Relaxed surfaces of SrMg3Ga2 (C2/m)

Miller indices refer to the conventional cell with roughly a = 16.6 Å, b = 4.5 Å, c = 8.6 Å, beta = 115.3°. A slab's termination, or an adsorbate's site, needn't be the most stable one. Unless it was free, the lattice is the bulk crystal's, which may come from another functional.

A (001) slab with O added as an adsorbate (8 Ga, 12 Mg, 1 O and 4 Sr atoms), relaxed in RPBE with the first 12 atoms held:
25
Lattice="2.3094 8.4346 0 -9.2376 0 0 0 0 22.1629" pbc="T T F"
Sr -6.928 6.246 6.777
Sr -2.309 6.246 6.777
Ga -6.928 0.242 6.992
Ga -2.309 0.242 6.992
Mg -6.928 2.766 8.227
Mg -2.309 2.766 8.227
Ga -4.619 4.399 8.528
Ga 0 4.399 8.528
Mg -4.619 0.817 8.616
Mg 0 0.817 8.616
Mg -4.619 7.109 9.421
Mg 0 7.109 9.421
Mg -6.928 5.089 10.157
Mg -2.311 5.07 10.307
Mg -4.54 2.954 11.031
Mg -0.103 2.898 11.054
Ga -6.941 7.862 11.096
Ga -2.314 7.754 11.161
Mg -6.903 0.933 11.394
Mg -2.349 0.945 11.608
Ga -6.941 3.376 12.633
Ga -2.333 3.542 12.762
Sr -4.838 5.897 13.063
Sr 0.199 5.868 13.072
O -6.929 4.956 13.672

A (001) slab with O added as an adsorbate (8 Ga, 12 Mg, 1 O and 4 Sr atoms), relaxed in RPBE with the first 12 atoms held:
25
Lattice="2.3094 8.4346 0 -9.2376 0 0 0 0 22.1629" pbc="T T F"
Sr -6.928 6.246 6.777
Sr -2.309 6.246 6.777
Ga -6.928 0.242 6.992
Ga -2.309 0.242 6.992
Mg -6.928 2.766 8.227
Mg -2.309 2.766 8.227
Ga -4.619 4.399 8.528
Ga 0 4.399 8.528
Mg -4.619 0.817 8.616
Mg 0 0.817 8.616
Mg -4.619 7.109 9.421
Mg 0 7.109 9.421
Mg -2.289 5.002 10.167
Mg -6.961 5.079 10.25
O -4.637 1.143 10.693
Mg 0.001 2.803 11.134
Mg -4.645 3.127 11.074
Ga -6.945 7.9 11.188
Mg -6.644 1.008 11.426
Mg -2.616 1.039 11.399
Ga -2.322 7.466 11.354
Ga -2.304 3.592 12.611
Ga -6.969 3.553 12.692
Sr -4.669 5.946 12.997
Sr 0.023 5.918 12.971

A (001) slab with CO added as an adsorbate (1 C, 8 Ga, 12 Mg, 1 O and 4 Sr atoms), relaxed in RPBE with the first 12 atoms held:
26
Lattice="2.3094 8.4346 0 -9.2376 0 0 0 0 22.1629" pbc="T T F"
Sr -6.928 6.246 6.777
Sr -2.309 6.246 6.777
Ga -6.928 0.242 6.992
Ga -2.309 0.242 6.992
Mg -6.928 2.766 8.227
Mg -2.309 2.766 8.227
Ga -4.619 4.399 8.528
Ga 0 4.399 8.528
Mg -4.619 0.817 8.616
Mg 0 0.817 8.616
Mg -4.619 7.109 9.421
Mg 0 7.109 9.421
Mg -6.936 5.103 10.23
Mg -2.306 5.075 10.271
Mg -4.543 2.942 11.026
Mg -0.09 2.898 11.036
Ga -6.948 7.837 11.09
Ga -2.297 7.745 11.158
Mg -6.898 0.887 11.38
Mg -2.342 0.945 11.536
Ga -6.934 3.361 12.456
Ga -2.32 3.526 12.682
Sr -4.658 5.921 12.957
Sr 0.037 5.911 12.958
C -6.92 4.581 13.892
O -6.934 5.628 14.562

A (001) slab with CO added as an adsorbate (1 C, 8 Ga, 12 Mg, 1 O and 4 Sr atoms), relaxed in RPBE with the first 12 atoms held:
26
Lattice="2.3094 8.4346 0 -9.2376 0 0 0 0 22.1629" pbc="T T F"
Sr -6.928 6.246 6.777
Sr -2.309 6.246 6.777
Ga -6.928 0.242 6.992
Ga -2.309 0.242 6.992
Mg -6.928 2.766 8.227
Mg -2.309 2.766 8.227
Ga -4.619 4.399 8.528
Ga 0 4.399 8.528
Mg -4.619 0.817 8.616
Mg 0 0.817 8.616
Mg -4.619 7.109 9.421
Mg 0 7.109 9.421
Mg -6.93 5.057 10.243
Mg -2.307 5.064 10.229
Mg -4.627 2.903 11.083
Mg -0.024 2.908 11.056
Ga -6.93 7.739 11.144
Ga -2.314 7.765 11.128
Mg -2.308 0.937 11.435
Mg -6.935 0.961 11.376
Ga -6.96 3.487 12.619
Ga -2.324 3.468 12.598
Sr -4.582 5.919 12.91
Sr 0.012 5.858 12.947
C -7.083 5.498 14.487
O -6.074 5.622 15.113

A (001) slab with CO added as an adsorbate (1 C, 8 Ga, 12 Mg, 1 O and 4 Sr atoms), relaxed in RPBE with the first 12 atoms held:
26
Lattice="2.3094 8.4346 0 -9.2376 0 0 0 0 22.1629" pbc="T T F"
Sr -6.928 6.246 6.777
Sr -2.309 6.246 6.777
Ga -6.928 0.242 6.992
Ga -2.309 0.242 6.992
Mg -6.928 2.766 8.227
Mg -2.309 2.766 8.227
Ga -4.619 4.399 8.528
Ga 0 4.399 8.528
Mg -4.619 0.817 8.616
Mg 0 0.817 8.616
Mg -4.619 7.109 9.421
Mg 0 7.109 9.421
Mg -6.931 5.084 10.273
Mg -2.321 5 10.454
Ga -2.327 7.846 11.015
Mg -2.293 1.014 11.072
Mg -4.716 2.953 11.059
Mg 0.073 2.986 11.075
Ga -6.928 7.797 11.133
Mg -6.951 0.991 11.469
Ga -6.938 3.536 12.722
Ga -2.339 3.004 12.916
Sr -4.682 6.007 12.988
Sr 0.062 6.059 12.965
C -2.295 4.868 13.219
O -2.3 5.923 13.96

A (20-1) slab with O added as an adsorbate (8 Ga, 12 Mg, 1 O and 4 Sr atoms), relaxed in RPBE with the first 12 atoms held:
25
Lattice="9.2376 0 0 2.3094 9.1772 0 0 0 22.6335" pbc="T T F"
Mg 2.309 4.111 6.625
Mg 6.928 4.111 6.625
Ga 4.619 5.073 7.763
Ga 9.238 5.073 7.763
Mg 4.619 2.181 8.033
Mg 9.238 2.181 8.033
Sr 2.309 7.556 8.483
Sr 6.928 7.556 8.483
Ga 2.309 0.873 9.106
Ga 6.928 0.873 9.106
Mg 2.309 3.708 9.556
Mg 6.928 3.708 9.556
Mg 4.633 5.412 10.607
Mg 9.227 5.412 10.609
Ga 4.643 8.288 11.049
Ga 9.225 8.271 11.051
Sr 4.711 1.584 11.689
Sr 9.152 1.612 11.679
Mg 2.316 7.068 12.14
Ga 2.319 3.733 12.235
Mg 6.93 6.93 12.164
Ga 6.934 4.117 12.64
Mg 4.23 5.202 13.627
Mg 9.649 5.19 13.628
O 2.32 5.821 13.7

A (20-1) slab with O added as an adsorbate (8 Ga, 12 Mg, 1 O and 4 Sr atoms), relaxed in RPBE with the first 12 atoms held:
25
Lattice="9.2376 0 0 2.3094 9.1772 0 0 0 22.6335" pbc="T T F"
Mg 2.309 4.111 6.625
Mg 6.928 4.111 6.625
Ga 4.619 5.073 7.763
Ga 9.238 5.073 7.763
Mg 4.619 2.181 8.033
Mg 9.238 2.181 8.033
Sr 2.309 7.556 8.483
Sr 6.928 7.556 8.483
Ga 2.309 0.873 9.106
Ga 6.928 0.873 9.106
Mg 2.309 3.708 9.556
Mg 6.928 3.708 9.556
Mg 4.629 5.421 10.609
Mg 9.194 5.474 10.589
Ga 9.338 8.275 10.944
Ga 4.518 8.287 11.055
Sr 9.158 1.67 11.621
Sr 4.551 1.506 11.733
Mg 2.246 6.902 12.119
Mg 7.016 7.077 12.326
Ga 2.281 4.033 12.369
Ga 6.906 4.18 12.37
O 5.886 8.661 12.369
Mg 4.556 4.972 13.555
Mg 9.247 4.984 13.564

A (20-1) slab with O added as an adsorbate (8 Ga, 12 Mg, 1 O and 4 Sr atoms), relaxed in RPBE with the first 12 atoms held:
25
Lattice="9.2376 0 0 2.3094 9.1772 0 0 0 22.6335" pbc="T T F"
Mg 2.309 4.111 6.625
Mg 6.928 4.111 6.625
Ga 4.619 5.073 7.763
Ga 9.238 5.073 7.763
Mg 4.619 2.181 8.033
Mg 9.238 2.181 8.033
Sr 2.309 7.556 8.483
Sr 6.928 7.556 8.483
Ga 2.309 0.873 9.106
Ga 6.928 0.873 9.106
Mg 2.309 3.708 9.556
Mg 6.928 3.708 9.556
Mg 9.247 5.41 10.536
Mg 4.644 5.346 10.648
Ga 9.16 8.302 10.86
Ga 4.763 8.209 10.984
Sr 4.688 1.646 11.638
Sr 9.476 1.32 11.881
Mg 7.155 6.931 12.104
Mg 1.931 7.097 12.171
Ga 2.529 4.29 12.428
Ga 6.77 4.13 12.47
O 3.453 8.302 12.698
Mg 4.428 6.611 13.367
Mg 9.265 4.761 13.484

A (20-1) slab (8 Ga, 12 Mg and 4 Sr atoms), relaxed in RPBE with the first 12 atoms held:
24
Lattice="9.2376 0 0 2.3094 9.1772 0 0 0 22.6335" pbc="T T F"
Mg 2.309 4.111 6.625
Mg 6.928 4.111 6.625
Ga 4.619 5.073 7.763
Ga 9.238 5.073 7.763
Mg 4.619 2.181 8.033
Mg 9.238 2.181 8.033
Sr 2.309 7.556 8.483
Sr 6.928 7.556 8.483
Ga 2.309 0.873 9.106
Ga 6.928 0.873 9.106
Mg 2.309 3.708 9.556
Mg 6.928 3.708 9.556
Mg 4.621 5.468 10.57
Mg 9.239 5.47 10.569
Ga 4.618 8.3 11.031
Ga 9.242 8.302 11.037
Sr 4.626 1.617 11.647
Sr 9.24 1.616 11.651
Mg 2.312 6.973 12.092
Mg 6.93 6.981 12.099
Ga 2.314 4.07 12.368
Ga 6.934 4.08 12.378
Mg 4.623 5.056 13.505
Mg 9.243 5.057 13.504

A (20-1) slab with CO added as an adsorbate (1 C, 8 Ga, 12 Mg, 1 O and 4 Sr atoms), relaxed in RPBE with the first 12 atoms held:
26
Lattice="9.2376 0 0 2.3094 9.1772 0 0 0 22.6335" pbc="T T F"
Mg 2.309 4.111 6.625
Mg 6.928 4.111 6.625
Ga 4.619 5.073 7.763
Ga 9.238 5.073 7.763
Mg 4.619 2.181 8.033
Mg 9.238 2.181 8.033
Sr 2.309 7.556 8.483
Sr 6.928 7.556 8.483
Ga 2.309 0.873 9.106
Ga 6.928 0.873 9.106
Mg 2.309 3.708 9.556
Mg 6.928 3.708 9.556
Mg 4.621 5.473 10.579
Mg 9.24 5.465 10.612
Ga 4.621 8.312 11.039
Ga 9.241 8.298 11.014
Sr 4.626 1.645 11.645
Sr 9.24 1.644 11.645
Mg 2.301 6.999 12.112
Mg 6.941 7.001 12.109
Ga 2.313 4.112 12.354
Ga 6.933 4.113 12.351
Mg 4.623 5.09 13.506
Mg 9.241 5.018 13.562
C 9.214 5.952 15.598
O 9.193 6.504 16.61

A (20-1) slab with CO added as an adsorbate (1 C, 8 Ga, 12 Mg, 1 O and 4 Sr atoms), relaxed in RPBE with the first 12 atoms held:
26
Lattice="9.2376 0 0 2.3094 9.1772 0 0 0 22.6335" pbc="T T F"
Mg 2.309 4.111 6.625
Mg 6.928 4.111 6.625
Ga 4.619 5.073 7.763
Ga 9.238 5.073 7.763
Mg 4.619 2.181 8.033
Mg 9.238 2.181 8.033
Sr 2.309 7.556 8.483
Sr 6.928 7.556 8.483
Ga 2.309 0.873 9.106
Ga 6.928 0.873 9.106
Mg 2.309 3.708 9.556
Mg 6.928 3.708 9.556
Mg 9.261 5.458 10.528
Mg 4.606 5.377 10.592
Ga 9.236 8.317 10.948
Ga 4.601 8.237 11.007
Sr 9.217 1.65 11.634
Sr 4.5 1.516 11.922
Mg 7.092 6.953 12.037
Mg 2.172 7.036 12.082
Ga 6.779 4.145 12.423
Ga 2.458 4.224 12.412
C 5.292 8.261 13.138
Mg 9.232 4.92 13.474
Mg 4.695 6 13.5
O 3.336 0.099 13.766

A (311) slab (16 Ga, 24 Mg and 8 Sr atoms), relaxed in r2SCAN:
48
Lattice="9.6746 0 0 0.1018 10.6907 0 0 0 25.1555" pbc="T T F"
Ga 5.456 6.505 7.932
Ga 4.05 0.394 7.961
Mg 3.629 8.447 8.104
Mg 0.474 7.285 8.337
Mg 2.244 2.402 8.421
Sr 5.941 3.182 8.395
Mg 9.588 4.277 8.386
Mg 2.957 5.432 8.378
Mg 1.388 10.32 8.375
Sr 7.135 9.565 8.557
Ga 7.67 6.208 8.817
Ga 9.064 1.626 8.995
Ga 2.036 8.248 10.438
Ga 3.436 3.724 10.554
Mg 7.997 4.411 11.051
Mg 1.511 5.618 11.073
Mg 8.802 7.412 11.135
Sr 3.813 0.34 11.246
Mg 7.386 1.404 11.207
Mg 0.906 2.593 11.222
Mg 0.176 10.288 11.182
Sr 5.11 6.679 11.304
Ga 5.542 3.327 11.78
Ga 7.058 9.472 11.926
Ga 9.503 5.389 13.23
Ga 1.242 0.844 13.375
Mg 5.878 1.577 13.934
Mg 9.073 2.767 13.949
Sr 2.972 3.831 13.909
Sr 1.776 8.182 13.852
Mg 6.71 4.574 13.974
Mg 7.759 7.449 14.021
Mg 5.375 9.243 14.083
Mg 8.563 10.45 14.105
Ga 3.349 0.446 14.601
Ga 4.85 6.613 14.717
Ga 7.395 2.544 16.161
Ga 8.891 8.653 16.338
Sr 9.425 5.296 16.598
Mg 4.54 1.768 16.734
Sr 0.843 0.988 16.761
Mg 5.498 4.542 16.78
Mg 6.412 7.576 16.818
Mg 3.929 9.43 16.778
Mg 6.972 10.584 16.77
Mg 3.257 6.414 17.052
Ga 2.734 3.776 17.195
Ga 1.43 8.356 17.224

A (51-2) slab (20 Ga, 30 Mg and 10 Sr atoms), relaxed in r2SCAN:
60
Lattice="9.2918 0 0 -2.4239 12.2265 0 0 0 26.6681" pbc="T T F"
Ga 5.381 11.102 7.825
Mg -0.241 4.154 7.908
Sr 1.542 0.583 8.095
Mg 7.243 1.582 8.1
Mg 0.564 9.22 8.212
Mg 2.715 11.572 8.164
Mg 5.844 4.48 8.332
Ga 1.155 6.401 8.277
Mg 7.717 6.999 8.257
Ga 4.551 2.074 8.459
Sr 4.108 8.03 8.617
Ga 7.162 9.707 8.642
Ga -0.322 2.479 10.126
Sr 2.667 4.201 10.374
Ga 2.317 10.039 10.548
Mg -0.881 5.194 10.707
Mg 1.027 7.619 10.664
Mg 4.102 0.666 10.767
Mg 6.257 2.849 10.816
Ga 5.621 5.806 10.837
Mg -0.466 10.614 10.851
Mg 6.946 8.211 10.977
Sr 5.28 11.624 11.161
Ga 1.395 1.121 11.317
Ga 0.766 6.015 12.826
Sr 3.779 7.789 13.056
Mg 2.12 11.142 13.097
Ga 5.857 1.355 13.211
Mg 3.114 2.029 13.336
Mg 5.228 4.309 13.291
Mg 0.209 8.733 13.332
Mg 7.388 6.453 13.377
Ga 6.758 9.408 13.457
Sr -0.455 2.973 13.612
Mg -1.22 11.847 13.571
Ga 2.557 4.747 13.842
Ga 1.929 9.641 15.351
Sr 4.912 11.365 15.507
Mg 5.67 2.551 15.691
Mg 3.79 0.149 15.817
Ga 6.995 4.956 15.831
Mg 6.359 7.914 15.852
Mg -0.778 10.096 15.901
Mg 2.297 3.143 16.005
Mg 4.205 5.568 15.961
Ga 1.007 0.723 16.12
Sr 0.657 6.561 16.294
Ga 3.646 8.284 16.542
Ga 5.453 1.056 18.027
Sr 8.508 2.732 18.051
Ga -1.227 8.688 18.209
Mg 6.771 6.283 18.337
Mg 4.899 3.764 18.412
Ga 2.168 4.361 18.391
Mg 2.76 1.543 18.456
Mg -1.815 11.417 18.504
Mg 5.372 9.18 18.568
Sr 1.781 10.179 18.573
Mg 3.564 6.608 18.76
Ga 4.811 11.887 18.843

A (201) slab (12 Ga, 18 Mg and 6 Sr atoms), relaxed in r2SCAN:
36
Lattice="4.5375 0 0 2.2687 14.1698 0 0 0 28.36" pbc="T T F"
Mg 2.267 5.358 8.035
Sr 2.267 9.099 8.202
Ga 4.535 6.779 8.633
Mg 4.535 1.225 8.885
Ga 2.266 12.583 9.353
Mg 4.536 4.131 9.464
Ga 2.267 2.747 9.732
Mg 4.536 11.232 10.076
Mg 2.266 0.003 10.481
Ga 4.536 8.48 10.495
Sr 2.268 6.12 11.464
Mg 2.267 9.74 11.641
Mg 2.268 12.828 12.18
Sr 4.536 2.261 12.541
Mg 4.537 8.363 13.313
Ga 4.535 14.03 13.301
Mg 4.538 11.317 13.636
Ga 4.537 5.603 13.904
Ga 2.269 9.987 14.456
Mg 2.269 4.274 14.724
Mg 2.269 7.227 15.047
Ga 2.271 1.56 15.059
Sr 2.27 13.329 15.819
Mg 4.538 2.762 16.18
Mg 4.539 5.85 16.719
Sr 4.538 9.47 16.896
Mg 2.271 1.417 17.879
Ga 2.27 7.11 17.864
Mg 2.27 4.358 18.284
Ga 4.539 12.843 18.628
Mg 2.27 11.46 18.896
Ga 4.54 3.007 19.007
Mg 4.54 0.196 19.475
Ga 2.271 8.811 19.727
Sr 4.539 6.491 20.158
Mg 4.54 10.232 20.324
